Relaxed structures: R-3m Bi2Se3(0001) on Cmc21 Ag2GeS3(100)

6 cells of Bi2Se3(0001) on 2 of Ag2GeS3(100), with [10-10] along [010]; the film is strained by +3.4% and −2.6% in the plane and −0.1% along its normal. The learned potential PET-MAD placed the film on the substrate, for up to three pairs of terminations. DFT then relaxed up to 6 Å on each side of the interface, with the rest of the substrate held and the rest of the film rigid, and the same atoms of each slab alone.

The strained slab of R-3m Bi2Se3(0001) alone (36 Bi and 54 Se atoms), relaxed in r2SCAN+rVV10:
90
Lattice="0 6.995 0 -12.8606 0 0 0 0 40.32" pbc="T T F"
Se -8.738 3.407 7.001
Se -4.45 3.408 6.999
Se -0.165 3.408 6.998
Se -10.883 6.904 7.001
Se -6.594 6.905 7.003
Se -2.309 6.906 6.998
Bi -10.885 2.284 8.531
Bi -6.596 2.285 8.532
Bi -2.309 2.284 8.531
Bi -8.74 5.782 8.531
Bi -4.452 5.78 8.532
Bi -0.168 5.782 8.53
Se -8.735 1.177 10.465
Se -4.448 1.176 10.465
Se -0.162 1.177 10.466
Se -10.88 4.676 10.465
Se -6.592 4.674 10.466
Se -2.304 4.675 10.466
Bi -10.881 0.084 12.376
Bi -6.594 0.084 12.376
Bi -2.307 0.084 12.376
Bi -8.737 3.581 12.376
Bi -4.451 3.581 12.376
Bi -0.164 3.581 12.376
Se -10.881 2.448 13.926
Se -6.594 2.448 13.926
Se -2.307 2.448 13.926
Se -8.738 5.946 13.926
Se -4.451 5.946 13.926
Se -0.164 5.946 13.926
Se -8.736 1.179 16.679
Se -4.45 1.179 16.679
Se -0.163 1.179 16.679
Se -10.88 4.677 16.679
Se -6.593 4.677 16.679
Se -2.306 4.677 16.679
Bi -10.88 0.047 18.23
Bi -6.593 0.047 18.23
Bi -2.306 0.047 18.23
Bi -8.737 3.545 18.23
Bi -4.45 3.545 18.23
Bi -0.163 3.545 18.23
Se -10.881 2.396 20.165
Se -6.594 2.396 20.165
Se -2.307 2.396 20.165
Se -8.737 5.894 20.165
Se -4.45 5.894 20.165
Se -0.164 5.894 20.165
Bi -8.737 1.249 22.099
Bi -4.451 1.249 22.099
Bi -0.164 1.249 22.099
Bi -10.881 4.747 22.099
Bi -6.594 4.747 22.099
Bi -2.307 4.747 22.099
Se -10.881 0.116 23.65
Se -6.594 0.116 23.65
Se -2.307 0.116 23.65
Se -8.738 3.614 23.65
Se -4.451 3.614 23.65
Se -0.164 3.614 23.65
Se -10.88 2.345 26.402
Se -6.593 2.345 26.402
Se -2.306 2.345 26.402
Se -8.736 5.842 26.402
Se -4.45 5.842 26.402
Se -0.163 5.842 26.402
Bi -8.737 1.213 27.953
Bi -4.45 1.213 27.953
Bi -0.163 1.213 27.953
Bi -10.88 4.71 27.953
Bi -6.593 4.71 27.953
Bi -2.306 4.71 27.953
Se -10.876 0.117 29.862
Se -6.589 0.117 29.862
Se -2.302 0.117 29.862
Se -8.732 3.615 29.862
Se -4.445 3.615 29.862
Se -0.158 3.615 29.862
Bi -10.876 2.515 31.791
Bi -6.589 2.515 31.791
Bi -2.302 2.515 31.791
Bi -8.732 6.012 31.791
Bi -4.446 6.012 31.791
Bi -0.159 6.012 31.791
Se -8.729 1.391 33.322
Se -4.442 1.391 33.322
Se -0.156 1.391 33.322
Se -10.873 4.888 33.322
Se -6.586 4.888 33.322
Se -2.299 4.888 33.322
